Relaxed point defects in Ti8ON3 (C2/m)

Each is one defect in a periodic cell, named by the atoms that it adds and removes. Nearby atoms may have rearranged, and its site needn't be the most stable one. Unless it was free, the lattice is the bulk crystal's, which may come from another functional.

One interstitial He atom (HeN3OTi8), relaxed in r2SCAN with the lattice free:
13
Lattice="-4.8228 -3.009 0.1658 9.6457 0 -0.3316 5.0148 6.0179 5.0314" pbc="T T T"
O 0.091 0 0.016
Ti 3.764 -1.392 0.698
Ti -1.059 -1.617 0.864
Ti 6.072 0 1.54
He 7.928 0 1.451
Ti 1.381 0 1.709
N 4.986 1.521 2.424
N 0.163 1.488 2.59
Ti 8.639 3.009 3.153
Ti 3.911 3.009 3.428
Ti 11.122 4.525 3.937
Ti 6.299 4.502 4.103
N 5.158 3.009 5.019

One interstitial B atom (BN18O6Ti48), relaxed in r2SCAN with the lattice free:
73
Lattice="9.5759 0 -0.3415 -4.7879 8.9687 0.1708 0.3688 0 10.3469" pbc="T T T"
O 4.781 8.967 -0.169
Ti 8.38 1.521 0.57
Ti 3.585 1.471 0.738
Ti 3.596 4.501 0.739
Ti 3.592 7.444 0.741
Ti -1.192 4.463 0.91
Ti -1.203 7.494 0.908
Ti 6.048 2.989 1.519
Ti 6.021 5.981 1.51
Ti 1.233 2.984 1.681
Ti 1.26 5.976 1.69
Ti 1.226 8.967 1.656
Ti -3.557 8.967 1.853
N 4.881 1.504 2.4
N 4.869 4.479 2.407
N 4.849 7.474 2.398
N 0.061 1.491 2.569
N 0.081 4.485 2.578
N 0.093 7.46 2.571
Ti 3.735 3.002 3.303
Ti 3.688 5.967 3.288
Ti 3.705 8.967 3.305
Ti -1.032 8.967 3.44
Ti -1.1 2.998 3.458
Ti -1.053 5.963 3.474
Ti 6.154 1.525 4.065
Ti 6.151 4.468 4.073
Ti 1.363 4.496 4.244
Ti 1.366 7.439 4.236
Ti 1.276 1.494 4.252
Ti -3.512 7.47 4.423
N 4.979 2.999 4.985
O 4.945 5.965 5.006
N 4.823 8.967 5.005
O 0.157 2.999 5.176
N 0.191 5.965 5.155
O 0.344 8.967 5.156
B -2.213 8.967 5.257
Ti 8.559 1.483 5.757
Ti 3.856 1.534 5.92
Ti 3.772 4.453 5.916
Ti 3.771 7.481 5.928
Ti -1.016 4.512 6.087
Ti -0.932 7.431 6.091
Ti 6.21 3.004 6.683
Ti 6.218 5.967 6.711
Ti 1.43 2.998 6.881
Ti 1.422 5.961 6.853
Ti 1.463 8.967 6.879
Ti -3.434 8.967 7.037
N 5.075 1.492 7.592
N 5.054 4.487 7.585
N 5.043 7.46 7.593
N 0.255 1.504 7.763
N 0.266 4.477 7.756
N 0.287 7.473 7.762
Ti 3.873 2.985 8.459
Ti 3.908 5.976 8.495
Ti 3.881 8.967 8.481
Ti -0.915 5.979 8.63
Ti -0.88 2.988 8.666
Ti -0.86 8.967 8.671
Ti 6.331 1.477 9.252
Ti 6.327 4.508 9.254
Ti 1.548 1.515 9.425
Ti 1.539 4.456 9.425
Ti 1.543 7.487 9.423
Ti -3.24 7.449 9.596
O 5.145 2.989 10.167
N 5.148 5.975 10.173
N 0.36 2.99 10.344
O 0.357 5.975 10.338
N 0.354 8.967 10.333

One interstitial C atom (CN18O6Ti48), relaxed in r2SCAN with the lattice free:
73
Lattice="9.5678 0 -0.3398 -4.7839 8.9585 0.1699 0.3699 0 10.3351" pbc="T T T"
Ti 8.376 1.517 0.553
Ti 3.586 1.466 0.719
Ti 3.594 4.493 0.715
Ti 3.592 7.434 0.722
Ti -1.19 4.458 0.885
Ti -1.198 7.485 0.888
Ti 6.044 2.985 1.496
Ti 6.017 5.973 1.492
Ti 1.223 8.955 1.639
Ti 1.233 2.978 1.662
Ti 1.26 5.966 1.665
Ti -3.551 8.955 1.837
N 4.875 1.496 2.377
N 4.867 4.474 2.385
N 4.851 7.461 2.382
N 0.091 7.456 2.547
N 0.067 1.491 2.552
N 0.083 4.478 2.555
Ti 3.732 2.995 3.28
Ti 3.689 5.961 3.269
Ti 3.705 8.955 3.279
Ti -1.094 2.99 3.439
Ti -1.052 5.956 3.45
Ti -1.048 8.955 3.452
Ti 6.151 1.523 4.037
Ti 6.144 4.465 4.049
Ti 1.305 1.454 4.248
Ti 1.36 4.487 4.219
Ti 1.368 7.428 4.207
Ti -3.479 7.497 4.418
N 4.973 2.991 4.961
O 4.945 5.958 4.975
N 4.804 8.955 4.98
O 0.161 2.993 5.144
N 0.189 5.96 5.131
O 0.352 8.955 5.129
C -2.197 8.955 5.23
Ti 8.555 1.483 5.733
Ti 3.834 1.496 5.874
Ti 3.771 4.441 5.888
Ti 3.771 7.469 5.903
Ti -0.95 7.455 6.044
Ti -1.013 4.51 6.058
Ti 6.201 2.994 6.647
Ti 6.216 5.961 6.68
Ti 1.432 2.99 6.85
Ti 1.417 5.957 6.817
Ti 1.467 8.955 6.849
Ti -3.404 8.955 6.969
N 5.073 1.49 7.556
N 5.053 4.479 7.554
N 5.048 7.455 7.563
N 0.264 1.497 7.733
N 0.269 4.473 7.724
N 0.289 7.461 7.726
Ti 3.876 2.978 8.427
Ti 3.889 8.955 8.445
Ti 3.912 5.966 8.465
Ti -0.872 2.985 8.635
Ti -0.908 5.973 8.597
Ti -0.853 8.955 8.638
Ti 6.331 1.474 9.217
Ti 6.332 4.504 9.221
Ti 1.552 1.51 9.391
Ti 1.548 4.447 9.391
Ti 1.547 7.478 9.387
Ti -3.232 7.442 9.561
O 5.144 2.983 10.133
N 5.151 5.968 10.142
O 5.15 8.955 10.146
N 0.367 2.983 10.311
O 0.36 5.968 10.303
N 0.36 8.955 10.301

One interstitial F atom (FN18O6Ti48), relaxed in r2SCAN with the lattice free:
73
Lattice="9.5535 0 -0.3111 -4.7768 8.9793 0.1556 0.4002 0 10.3299" pbc="T T T"
N 4.769 0.007 -0.154
N 4.699 5.988 -0.152
N -0.008 2.99 0.002
F -2.356 5.988 0.094
Ti 8.379 1.515 0.619
Ti 3.603 1.482 0.775
Ti 3.578 4.51 0.77
Ti 3.578 7.467 0.77
Ti -1.143 4.436 0.937
Ti -1.143 7.54 0.937
Ti 6.032 0.011 1.51
Ti 6.054 3.005 1.537
Ti 5.958 5.988 1.546
Ti 1.255 2.987 1.665
Ti 1.277 5.988 1.69
Ti -3.499 8.971 1.848
N 4.885 1.507 2.423
N 4.86 4.494 2.439
N 4.86 7.483 2.439
N 0.108 1.491 2.578
N 0.105 4.48 2.576
N 0.105 7.496 2.576
Ti 8.514 0.006 3.177
Ti 3.714 0.014 3.305
Ti 3.737 2.991 3.332
Ti 3.683 5.988 3.323
Ti -1.063 2.983 3.46
Ti -1.051 5.988 3.478
Ti 6.156 1.528 4.089
Ti 6.145 4.469 4.099
Ti 1.379 1.469 4.245
Ti 1.367 4.508 4.235
Ti 1.367 7.468 4.235
Ti -3.408 7.507 4.41
N 9.742 0.003 4.855
O 4.966 0.004 5.002
N 4.965 2.994 5.01
O 4.965 5.988 5.019
N 0.191 5.988 5.149
O 0.189 2.993 5.158
Ti 8.552 1.482 5.764
Ti 3.775 1.515 5.92
Ti 3.786 4.465 5.93
Ti 3.786 7.512 5.93
Ti -0.986 4.517 6.063
Ti -0.986 7.46 6.063
Ti 6.22 0.004 6.701
Ti 6.184 2.981 6.691
Ti 6.242 5.988 6.724
Ti 1.408 0.016 6.846
Ti 1.444 5.988 6.822
Ti 1.443 2.993 6.857
N 5.038 1.488 7.59
N 5.046 4.482 7.59
N 5.046 7.495 7.59
N 0.261 1.509 7.745
N 0.287 4.497 7.729
N 0.287 7.479 7.729
Ti 8.636 0.012 8.319
Ti 3.859 2.985 8.474
Ti 3.901 5.988 8.495
Ti -0.85 5.988 8.586
Ti -0.877 3.009 8.658
Ti -0.877 8.968 8.658
Ti 6.314 1.476 9.242
Ti 6.285 4.493 9.239
Ti 1.537 1.522 9.398
Ti 1.568 4.469 9.398
Ti 1.568 7.508 9.398
Ti -3.268 7.483 9.55
O 9.927 0.009 10.011
O 5.15 2.988 10.166
O 0.454 5.988 10.322

One interstitial H atom (HN18O6Ti48), relaxed in r2SCAN with the lattice free:
73
Lattice="9.5308 0 -0.3389 -4.7654 8.9674 0.1694 0.3698 0 10.3424" pbc="T T T"
O -4.763 8.966 0.168
Ti 8.364 1.519 0.573
Ti 3.591 1.473 0.74
Ti 3.6 4.501 0.741
Ti 3.599 7.445 0.743
Ti -1.165 4.463 0.911
Ti -1.175 7.491 0.909
Ti 6.034 2.991 1.528
Ti 6.009 5.976 1.508
Ti 1.219 8.966 1.649
Ti 1.244 2.988 1.678
Ti 1.268 5.974 1.697
Ti -3.491 8.966 1.868
N 4.857 1.493 2.41
N 4.861 4.484 2.411
N 4.865 7.473 2.415
N 0.1 1.492 2.584
N 0.095 4.481 2.58
N 0.092 7.472 2.579
Ti 3.71 2.991 3.311
Ti 3.688 5.973 3.292
Ti 3.758 8.966 3.319
H 1.97 8.966 3.386
Ti -1.077 2.992 3.462
Ti -1.056 5.974 3.48
Ti -1.089 8.966 3.46
Ti 6.113 1.55 4.092
Ti 6.119 4.466 4.08
Ti 1.354 4.499 4.25
Ti 1.369 1.475 4.253
Ti 1.348 7.414 4.262
Ti -3.397 7.49 4.422
N 4.944 3.001 5.002
O 4.949 5.98 4.999
O 0.184 2.985 5.169
N 0.178 5.964 5.171
O 0.184 8.966 5.161
N -4.573 8.966 5.337
Ti 8.548 1.473 5.752
Ti 3.775 1.514 5.915
Ti 3.77 4.463 5.916
Ti 3.783 7.491 5.922
Ti -0.995 4.502 6.086
Ti -0.991 7.45 6.085
Ti 6.183 2.993 6.678
Ti 6.213 5.979 6.704
Ti 1.417 5.971 6.847
Ti 1.448 2.986 6.874
Ti 1.452 8.966 6.868
Ti -3.34 8.966 7.024
N 5.044 1.495 7.578
N 5.04 4.484 7.584
N 5.043 7.472 7.587
N 0.278 7.469 7.748
N 0.277 1.492 7.756
N 0.274 4.48 7.754
Ti 3.869 2.987 8.461
Ti 3.896 5.979 8.489
Ti 3.872 8.966 8.471
Ti -0.897 5.977 8.631
Ti -0.87 2.986 8.659
Ti -0.864 8.966 8.651
Ti 6.31 1.47 9.245
Ti 6.31 4.507 9.249
Ti 1.544 1.514 9.421
Ti 1.545 4.458 9.419
Ti 1.544 7.495 9.415
Ti -3.222 7.451 9.591
O 5.137 2.988 10.164
N 5.138 5.976 10.17
N 0.373 2.988 10.339
O 0.372 5.977 10.333
N 0.366 8.966 10.324

One interstitial Cl atom (ClN18O6Ti48), relaxed in r2SCAN with the lattice free:
73
Lattice="9.596 0 -0.3378 -4.798 8.9915 0.1689 0.3743 0 10.3675" pbc="T T T"
N 0.006 8.984 0.012
Ti 8.409 1.514 0.571
Ti 3.615 1.481 0.733
Ti 3.606 4.525 0.732
Ti 3.611 7.462 0.74
Ti -1.192 4.451 0.9
Ti -1.183 7.495 0.902
Ti 6.056 3.022 1.516
Ti 6.037 5.996 1.502
Ti 1.239 2.979 1.671
Ti 1.258 5.953 1.685
Ti 1.224 8.984 1.68
Ti -3.493 8.984 1.863
N 4.863 1.519 2.367
N 4.875 4.516 2.408
N 4.914 7.477 2.401
N 0.065 7.457 2.536
N 0.116 1.499 2.57
N 0.077 4.459 2.577
Ti 3.725 3.016 3.315
Ti 3.697 5.984 3.282
Ti 3.855 8.984 3.272
Ti -1.101 2.992 3.451
Ti -1.073 5.96 3.484
Ti -1.062 8.984 3.464
Ti 6.046 1.659 4.016
Ti 6.156 4.504 4.075
Ti 1.358 4.471 4.244
Ti 1.248 7.316 4.185
Ti 1.399 1.445 4.266
Ti -3.399 7.53 4.435
N 4.963 3.061 5.018
O 5.011 5.988 5
Cl 2.418 8.984 5.077
O 0.213 2.988 5.169
N 0.165 5.915 5.187
N -4.548 8.984 5.34
O -2.046 8.984 5.268
Ti 8.726 1.507 5.782
Ti 3.837 1.52 5.931
Ti 3.806 4.488 5.931
Ti 3.928 7.469 5.951
Ti -0.992 4.488 6.1
Ti -0.961 7.456 6.1
Ti 6.219 3.002 6.693
Ti 6.303 5.99 6.716
Ti 1.505 2.986 6.885
Ti 1.421 5.973 6.862
Ti -3.33 8.984 7.006
Ti 1.368 8.984 7.046
N 5.074 1.53 7.646
N 5.099 4.496 7.596
N 5.121 7.487 7.616
N 0.323 1.489 7.785
N 0.301 4.48 7.765
N 0.276 7.446 7.815
Ti 3.918 3.006 8.493
Ti 3.948 5.993 8.502
Ti 3.924 8.984 8.498
Ti -0.85 2.983 8.671
Ti -0.88 5.97 8.662
Ti -0.857 8.984 8.697
Ti 6.367 1.479 9.305
Ti 6.375 4.522 9.271
Ti 1.569 1.514 9.44
Ti 1.577 4.454 9.44
Ti 1.569 7.496 9.474
Ti -3.229 7.462 9.609
O 5.173 3.008 10.189
N 5.18 5.996 10.186
N 0.382 2.98 10.355
O 0.375 5.968 10.358
O -4.412 8.984 10.522

One interstitial Zn atom (N18O6Ti48Zn), relaxed in r2SCAN with the lattice free:
73
Lattice="9.5457 0 -0.342 -4.7728 9.0323 0.171 0.3696 0 10.4153" pbc="T T T"
N 4.77 0.088 -0.157
N 4.74 6.021 -0.17
N -0.003 2.921 0.014
O -2.21 6.021 0.088
Ti 8.35 1.495 0.57
Ti 3.577 1.514 0.741
Ti 3.692 4.513 0.772
Ti 3.692 7.528 0.772
Ti -1.088 4.497 0.912
Ti -1.088 7.544 0.912
Ti 5.991 0.036 1.522
Ti 6.052 6.021 1.494
Ti 6.066 3.027 1.553
Ti 1.218 2.973 1.693
Ti -3.48 9.015 1.895
Ti 1.296 6.021 2.124
N 4.864 1.529 2.421
N 4.891 4.53 2.441
N 4.891 7.512 2.441
N 0.091 1.48 2.592
N 0.105 4.455 2.65
N 0.105 7.586 2.65
Ti 3.69 0.015 3.32
Ti 3.71 3.039 3.335
Ti 3.71 9.002 3.335
Ti 3.742 6.021 3.368
Ti -1.082 2.994 3.491
Ti -1.053 6.021 3.525
Ti 6.124 1.564 4.101
Ti 6.135 4.498 4.12
Ti 1.352 1.445 4.272
Ti 1.359 4.52 4.359
Ti 1.359 7.522 4.359
Ti -3.41 7.543 4.462
O 4.941 0.029 5.02
N 4.955 3.03 5.028
N 4.955 9.011 5.028
O 4.978 6.021 5.056
O 0.169 2.98 5.191
N 0.185 6.021 5.239
Ti 8.555 1.469 5.764
Ti 3.782 1.54 5.935
Ti 3.78 4.495 5.987
Ti 3.78 7.546 5.987
Ti -0.993 4.528 6.113
Ti -0.993 7.513 6.113
Ti 6.218 0.083 6.703
Ti 6.194 3.038 6.71
Ti 6.261 6.021 6.748
Ti 1.445 2.927 6.874
Ti 1.411 6.021 6.913
Ti -3.352 9.003 7.052
N 5.046 1.543 7.609
N 5.069 4.518 7.643
N 5.069 7.523 7.643
N 0.276 4.486 7.742
N 0.276 7.555 7.742
N 0.273 1.466 7.78
Ti 8.665 0.019 8.328
Ti 3.888 0.014 8.527
Ti 3.893 2.99 8.499
Ti 3.991 6.021 8.522
Ti -0.884 2.995 8.698
Ti -0.815 6.021 8.708
Ti 6.304 1.577 9.285
Ti 1.524 4.119 9.289
Ti 6.351 4.574 9.331
Ti 1.524 7.922 9.289
Ti 1.531 1.432 9.456
Ti -3.194 7.467 9.673
O 5.147 3.035 10.236
O 5.147 9.006 10.236
Zn 2.14 6.021 10.329

One interstitial Cu atom (CuN18O6Ti48), relaxed in r2SCAN with the lattice free:
73
Lattice="9.5181 0 -0.3422 -4.759 9.0258 0.1711 0.3681 0 10.4065" pbc="T T T"
O 4.783 2.913 -0.167
O 0.024 0.085 0.004
N 0.014 3.047 0.004
O -0.085 6.012 0.01
N 0.014 8.978 0.004
Ti 8.339 1.561 0.561
Ti 3.58 1.437 0.732
Ti 3.683 4.536 0.73
Ti 3.683 7.489 0.73
Ti -1.164 4.492 0.93
Ti -1.164 7.532 0.93
Ti 5.996 2.969 1.555
Ti 1.237 0.029 1.726
Ti 1.24 3.019 1.696
Ti 1.293 6.012 1.674
Ti 1.24 9.006 1.696
Ti 6.103 6.012 1.938
N 4.843 1.472 2.419
N 4.87 4.465 2.478
N 4.87 7.559 2.478
N 0.084 1.527 2.59
N 0.11 4.523 2.594
N 0.11 7.501 2.594
Ti 8.464 0.011 3.164
Ti 3.705 2.988 3.335
Ti 3.695 6.012 3.322
Ti -1.096 3.036 3.48
Ti -0.995 6.012 3.54
Ti -1.096 8.988 3.48
Ti 6.101 1.483 4.103
Ti 6.109 4.458 4.182
Ti 1.342 1.515 4.274
Ti 1.361 4.535 4.283
Ti 1.361 7.489 4.283
Ti -3.409 7.566 4.524
N 9.678 0.033 4.847
N 4.919 2.966 5.018
O 4.942 6.012 5.069
O 0.18 3.024 5.197
N 0.196 6.012 5.221
O 0.18 9 5.197
Ti 8.518 1.488 5.769
Ti 3.759 1.51 5.94
Ti 3.766 4.475 5.951
Ti 3.766 7.549 5.951
Ti -0.994 4.539 6.164
Ti -0.994 7.485 6.164
Ti 6.177 2.922 6.673
Ti 1.418 0.076 6.844
Ti 6.18 6.012 6.751
Ti 1.448 3.046 6.898
Ti 1.432 6.012 6.883
Ti 1.448 8.978 6.898
N 5.049 1.458 7.605
N 5.059 4.473 7.578
N 5.059 7.551 7.578
N 0.29 1.54 7.776
N 0.292 4.527 7.815
N 0.292 7.497 7.815
Ti 8.647 0.006 8.325
Ti 3.888 2.992 8.496
Ti 3.995 6.012 8.563
Ti -0.811 3.004 8.701
Ti -0.88 6.012 8.697
Ti -0.811 9.02 8.701
Ti 6.368 4.11 9.107
Ti 6.327 1.37 9.273
Ti 1.568 1.628 9.444
Ti -3.15 7.915 9.449
Ti 1.57 4.542 9.496
Ti 1.57 7.482 9.496
Cu 6.489 6.012 10.161
N 2.884 6.012 10.307
